Relaxed structures from a DFT study of CHCHCHC adsorbed on Si-terminated tetragonal WSi2(112)

They can include metastable forms and reference structures, such as a clean host or a free molecule. Learned potentials proposed many of the starting structures, and made any amorphous part.

A slab (C4H3Si60W24), relaxed in rev-vdW-DF2 with the first 48 atoms held:
91
Lattice="12.8777 0 0 -3.2607 9.6582 0 0 0 25" pbc="T T F"
Si 3.079 3.092 6
Si 9.518 3.092 6
Si -0.154 6.311 6
Si 6.285 6.311 6
Si 3.051 9.531 6
Si 9.49 9.531 6
Si 5.51 2.3 6.67
Si 11.949 2.3 6.67
Si 2.276 5.519 6.67
Si 8.715 5.519 6.67
Si -0.957 8.739 6.67
Si 5.482 8.739 6.67
W 1.479 1.485 7.322
W 7.918 1.485 7.322
W 4.685 4.705 7.322
W 11.124 4.705 7.322
W 1.451 7.924 7.322
W 7.89 7.924 7.322
Si 3.887 0.671 7.973
Si 10.326 0.671 7.973
Si 0.654 3.89 7.973
Si 7.093 3.89 7.973
Si 3.86 7.109 7.973
Si 10.299 7.109 7.973
Si 3.085 3.098 8.643
Si 9.524 3.098 8.643
Si -0.148 6.317 8.643
Si 6.29 6.317 8.643
Si 3.057 9.537 8.643
Si 9.496 9.537 8.643
W 5.493 2.283 9.294
W 11.932 2.283 9.294
W 2.26 5.503 9.294
W 8.699 5.503 9.294
W -0.973 8.722 9.294
W 5.465 8.722 9.294
Si 1.462 1.468 9.946
Si 7.901 1.468 9.946
Si 4.668 4.688 9.946
Si 11.107 4.688 9.946
Si 1.435 7.907 9.946
Si 7.874 7.907 9.946
Si 3.893 0.676 10.616
Si 10.332 0.676 10.616
Si 0.66 3.896 10.616
Si 7.099 3.896 10.616
Si 3.866 7.115 10.616
Si 10.304 7.115 10.616
W 3.075 3.091 11.279
W 9.513 3.086 11.275
W -0.16 6.313 11.27
W 6.288 6.309 11.277
W 3.057 9.529 11.306
W 9.487 9.529 11.268
Si 5.51 2.293 11.888
Si 11.943 2.305 11.877
Si 2.268 5.517 11.872
Si 8.71 5.51 11.885
Si -0.969 8.742 11.882
Si 5.48 8.739 11.93
Si 4.655 4.709 12.728
Si 7.903 7.914 12.674
Si 1.45 1.453 12.77
Si 7.915 1.482 12.77
Si 11.106 4.675 12.762
Si 1.41 7.885 12.753
W 3.9 0.708 13.188
W 10.362 0.699 13.183
W 0.683 3.929 13.19
W 7.111 3.935 13.187
W 3.877 7.121 13.161
W 10.316 7.14 13.181
Si 3.036 3.106 13.887
Si 9.524 3.056 13.892
Si -0.159 6.269 13.89
Si 6.273 6.284 13.903
Si 9.482 9.487 13.887
Si 2.976 9.622 13.909
Si 12.118 2.239 14.366
Si 5.426 2.491 14.402
Si 8.872 5.455 14.396
Si -0.795 8.662 14.395
Si 2.41 5.562 14.502
Si 5.751 8.609 14.477
C 3.913 8.328 14.99
C 2.369 5.871 16.304
C 3.499 8.143 16.345
C 2.84 7.033 16.91
H 1.905 5.129 16.963
H 3.76 8.938 17.056
H 2.695 7.107 17.995

A slab (C4H3Si60W24), relaxed in rev-vdW-DF2 with the first 48 atoms held:
91
Lattice="12.8777 0 0 -3.2607 9.6582 0 0 0 25" pbc="T T F"
Si 3.079 3.092 6
Si 9.518 3.092 6
Si -0.154 6.311 6
Si 6.285 6.311 6
Si 3.051 9.531 6
Si 9.49 9.531 6
Si 5.51 2.3 6.67
Si 11.949 2.3 6.67
Si 2.276 5.519 6.67
Si 8.715 5.519 6.67
Si -0.957 8.739 6.67
Si 5.482 8.739 6.67
W 1.479 1.485 7.322
W 7.918 1.485 7.322
W 4.685 4.705 7.322
W 11.124 4.705 7.322
W 1.451 7.924 7.322
W 7.89 7.924 7.322
Si 3.887 0.671 7.973
Si 10.326 0.671 7.973
Si 0.654 3.89 7.973
Si 7.093 3.89 7.973
Si 3.86 7.109 7.973
Si 10.299 7.109 7.973
Si 3.085 3.098 8.643
Si 9.524 3.098 8.643
Si -0.148 6.317 8.643
Si 6.29 6.317 8.643
Si 3.057 9.537 8.643
Si 9.496 9.537 8.643
W 5.493 2.283 9.294
W 11.932 2.283 9.294
W 2.26 5.503 9.294
W 8.699 5.503 9.294
W -0.973 8.722 9.294
W 5.465 8.722 9.294
Si 1.462 1.468 9.946
Si 7.901 1.468 9.946
Si 4.668 4.688 9.946
Si 11.107 4.688 9.946
Si 1.435 7.907 9.946
Si 7.874 7.907 9.946
Si 3.893 0.676 10.616
Si 10.332 0.676 10.616
Si 0.66 3.896 10.616
Si 7.099 3.896 10.616
Si 3.866 7.115 10.616
Si 10.304 7.115 10.616
W 3.076 3.091 11.29
W 9.514 3.091 11.282
W -0.156 6.306 11.274
W 6.282 6.311 11.277
W 3.051 9.54 11.302
W 9.493 9.529 11.268
Si 5.492 2.294 11.932
Si 11.955 2.288 11.882
Si 2.263 5.519 11.887
Si 8.719 5.515 11.875
Si -0.951 8.716 11.887
Si 5.476 8.739 11.885
Si 4.656 4.713 12.65
Si 7.918 1.508 12.711
Si 7.866 7.889 12.7
Si 1.465 1.47 12.774
Si 11.106 4.697 12.751
Si 1.416 7.9 12.764
W 3.903 0.671 13.216
W 10.349 0.707 13.173
W 0.702 3.909 13.196
W 7.112 3.937 13.182
W 3.901 7.122 13.185
W 10.318 7.14 13.189
Si 9.37 9.524 13.838
Si 3.06 3.068 13.928
Si 9.465 3.097 13.894
Si 6.256 6.268 13.896
Si -0.197 6.355 13.903
Si 3.253 9.466 13.871
Si 11.829 2.543 14.393
Si 8.725 5.625 14.368
Si 2.195 5.68 14.395
Si 5.731 8.62 14.416
Si 5.394 2.64 14.519
Si -1.287 9.104 14.506
C 5.383 0.825 14.956
C 4.336 0.059 15.531
H 1.275 8.633 15.577
C -1.191 9.591 16.311
C 3.303 0.425 16.54
H -2.008 9.62 17.035
H 3.604 0.948 17.456

A slab (C4H3Si60W24), relaxed in rev-vdW-DF2 with the first 48 atoms held:
91
Lattice="12.8777 0 0 -3.2607 9.6582 0 0 0 25" pbc="T T F"
Si 3.079 3.092 6
Si 9.518 3.092 6
Si -0.154 6.311 6
Si 6.285 6.311 6
Si 3.051 9.531 6
Si 9.49 9.531 6
Si 5.51 2.3 6.67
Si 11.949 2.3 6.67
Si 2.276 5.519 6.67
Si 8.715 5.519 6.67
Si -0.957 8.739 6.67
Si 5.482 8.739 6.67
W 1.479 1.485 7.322
W 7.918 1.485 7.322
W 4.685 4.705 7.322
W 11.124 4.705 7.322
W 1.451 7.924 7.322
W 7.89 7.924 7.322
Si 3.887 0.671 7.973
Si 10.326 0.671 7.973
Si 0.654 3.89 7.973
Si 7.093 3.89 7.973
Si 3.86 7.109 7.973
Si 10.299 7.109 7.973
Si 3.085 3.098 8.643
Si 9.524 3.098 8.643
Si -0.148 6.317 8.643
Si 6.29 6.317 8.643
Si 3.057 9.537 8.643
Si 9.496 9.537 8.643
W 5.493 2.283 9.294
W 11.932 2.283 9.294
W 2.26 5.503 9.294
W 8.699 5.503 9.294
W -0.973 8.722 9.294
W 5.465 8.722 9.294
Si 1.462 1.468 9.946
Si 7.901 1.468 9.946
Si 4.668 4.688 9.946
Si 11.107 4.688 9.946
Si 1.435 7.907 9.946
Si 7.874 7.907 9.946
Si 3.893 0.676 10.616
Si 10.332 0.676 10.616
Si 0.66 3.896 10.616
Si 7.099 3.896 10.616
Si 3.866 7.115 10.616
Si 10.304 7.115 10.616
W 3.089 3.098 11.333
W 9.507 3.089 11.269
W -0.152 6.316 11.321
W 6.285 6.303 11.277
W 3.046 9.53 11.274
W 9.488 9.525 11.273
Si 5.502 2.29 11.895
Si 11.944 2.284 11.863
Si 2.258 5.516 11.939
Si 8.712 5.506 11.887
Si -0.964 8.724 11.887
Si 5.491 8.746 11.866
Si 1.429 1.454 12.744
Si 7.903 1.457 12.726
Si 4.691 4.708 12.693
Si 11.091 4.688 12.722
Si 1.434 7.93 12.657
Si 7.879 7.897 12.746
W 3.928 0.67 13.19
W 10.355 0.7 13.18
W 0.663 3.912 13.173
W 7.111 3.916 13.186
W 10.344 7.12 13.196
W 3.904 7.159 13.155
Si 3.104 2.907 13.94
Si 9.452 3.104 13.889
Si 6.248 6.297 13.882
Si 3.042 9.478 13.882
Si 9.438 9.544 13.894
Si -0.237 6.175 14.048
Si 11.785 2.533 14.334
Si 5.754 2.161 14.412
Si 8.651 5.692 14.411
Si 5.539 8.786 14.364
Si -1.097 8.943 14.374
Si 2.41 5.883 14.602
C 2.179 4.081 14.986
C 0.969 6.38 15.719
H 0.868 7.385 16.142
C 1.36 4.039 16.19
C 0.764 5.22 16.581
H 1.187 3.101 16.728
H 0.086 5.258 17.438

A slab (C4H3Si60W24), relaxed in rev-vdW-DF2 with the first 48 atoms held:
91
Lattice="12.8777 0 0 -3.2607 9.6582 0 0 0 25" pbc="T T F"
Si 3.079 3.092 6
Si 9.518 3.092 6
Si -0.154 6.311 6
Si 6.285 6.311 6
Si 3.051 9.531 6
Si 9.49 9.531 6
Si 5.51 2.3 6.67
Si 11.949 2.3 6.67
Si 2.276 5.519 6.67
Si 8.715 5.519 6.67
Si -0.957 8.739 6.67
Si 5.482 8.739 6.67
W 1.479 1.485 7.322
W 7.918 1.485 7.322
W 4.685 4.705 7.322
W 11.124 4.705 7.322
W 1.451 7.924 7.322
W 7.89 7.924 7.322
Si 3.887 0.671 7.973
Si 10.326 0.671 7.973
Si 0.654 3.89 7.973
Si 7.093 3.89 7.973
Si 3.86 7.109 7.973
Si 10.299 7.109 7.973
Si 3.085 3.098 8.643
Si 9.524 3.098 8.643
Si -0.148 6.317 8.643
Si 6.29 6.317 8.643
Si 3.057 9.537 8.643
Si 9.496 9.537 8.643
W 5.493 2.283 9.294
W 11.932 2.283 9.294
W 2.26 5.503 9.294
W 8.699 5.503 9.294
W -0.973 8.722 9.294
W 5.465 8.722 9.294
Si 1.462 1.468 9.946
Si 7.901 1.468 9.946
Si 4.668 4.688 9.946
Si 11.107 4.688 9.946
Si 1.435 7.907 9.946
Si 7.874 7.907 9.946
Si 3.893 0.676 10.616
Si 10.332 0.676 10.616
Si 0.66 3.896 10.616
Si 7.099 3.896 10.616
Si 3.866 7.115 10.616
Si 10.304 7.115 10.616
W 3.076 3.099 11.286
W 9.509 3.09 11.273
W -0.155 6.311 11.26
W 6.284 6.312 11.286
W 3.061 9.527 11.328
W 9.49 9.522 11.265
Si 5.502 2.299 11.888
Si 11.946 2.303 11.862
Si 2.265 5.524 11.871
Si 8.706 5.511 11.885
Si -0.958 8.727 11.883
Si 5.466 8.73 11.922
Si 7.917 7.914 12.648
Si 7.917 1.491 12.739
Si 4.653 4.703 12.749
Si 11.096 4.672 12.75
Si 1.448 1.454 12.754
Si 1.42 7.885 12.807
W 3.902 0.701 13.191
W 10.377 0.712 13.157
W 0.67 3.912 13.161
W 7.113 3.938 13.184
W 10.316 7.141 13.182
W 3.883 7.097 13.262
Si 3.039 3.093 13.895
Si 9.52 3.06 13.889
Si -0.187 6.285 13.85
Si 6.281 6.308 13.9
Si 9.473 9.507 13.879
Si 2.94 9.639 13.947
Si 12.062 2.297 14.356
Si 5.403 2.519 14.4
Si 8.867 5.453 14.404
Si 5.862 8.685 14.448
Si -0.947 8.797 14.406
Si 2.226 5.513 14.476
C 4.075 8.613 14.995
C 3.791 7.418 15.706
H 4.684 6.908 16.11
C 1.884 5.996 16.24
C 2.613 7.082 16.54
H 1.078 5.611 16.872
H 2.453 7.69 17.441

A slab (C4H3Si60W24), relaxed in rev-vdW-DF2 with the first 48 atoms held:
91
Lattice="12.8777 0 0 -3.2607 9.6582 0 0 0 25" pbc="T T F"
Si 3.079 3.092 6
Si 9.518 3.092 6
Si -0.154 6.311 6
Si 6.285 6.311 6
Si 3.051 9.531 6
Si 9.49 9.531 6
Si 5.51 2.3 6.67
Si 11.949 2.3 6.67
Si 2.276 5.519 6.67
Si 8.715 5.519 6.67
Si -0.957 8.739 6.67
Si 5.482 8.739 6.67
W 1.479 1.485 7.322
W 7.918 1.485 7.322
W 4.685 4.705 7.322
W 11.124 4.705 7.322
W 1.451 7.924 7.322
W 7.89 7.924 7.322
Si 3.887 0.671 7.973
Si 10.326 0.671 7.973
Si 0.654 3.89 7.973
Si 7.093 3.89 7.973
Si 3.86 7.109 7.973
Si 10.299 7.109 7.973
Si 3.085 3.098 8.643
Si 9.524 3.098 8.643
Si -0.148 6.317 8.643
Si 6.29 6.317 8.643
Si 3.057 9.537 8.643
Si 9.496 9.537 8.643
W 5.493 2.283 9.294
W 11.932 2.283 9.294
W 2.26 5.503 9.294
W 8.699 5.503 9.294
W -0.973 8.722 9.294
W 5.465 8.722 9.294
Si 1.462 1.468 9.946
Si 7.901 1.468 9.946
Si 4.668 4.688 9.946
Si 11.107 4.688 9.946
Si 1.435 7.907 9.946
Si 7.874 7.907 9.946
Si 3.893 0.676 10.616
Si 10.332 0.676 10.616
Si 0.66 3.896 10.616
Si 7.099 3.896 10.616
Si 3.866 7.115 10.616
Si 10.304 7.115 10.616
W 3.092 3.091 11.325
W 9.51 3.087 11.271
W -0.165 6.308 11.258
W 6.276 6.312 11.275
W 3.047 9.526 11.299
W 9.498 9.536 11.299
Si 5.486 2.285 11.941
Si 11.945 2.288 11.882
Si 2.258 5.529 11.888
Si 8.705 5.518 11.871
Si -0.945 8.724 11.898
Si 5.471 8.729 11.886
Si 7.928 1.475 12.653
Si 4.704 4.74 12.675
Si 11.065 4.686 12.73
Si 1.406 7.918 12.723
Si 7.85 7.895 12.73
Si 1.438 1.462 12.761
W 10.339 0.711 13.189
W 0.658 3.931 13.176
W 7.137 3.93 13.164
W 3.881 7.146 13.188
W 10.32 7.125 13.166
W 3.937 0.671 13.289
Si 9.443 3.089 13.893
Si 2.935 3.234 13.865
Si -0.24 6.303 13.86
Si 6.259 6.303 13.897
Si 3.066 9.548 13.916
Si 9.345 9.53 13.913
Si 11.791 2.593 14.389
Si 8.682 5.663 14.378
Si 2.063 5.851 14.411
Si 5.525 8.79 14.406
Si -1.312 8.989 14.388
Si 5.799 2.269 14.46
C 4.015 2.279 14.979
C 0.149 9.315 15.428
H 0.662 8.366 15.643
C 3.592 1.898 16.334
C 3.363 0.595 16.559
H 3.528 2.656 17.12
H 3.146 0.209 17.561
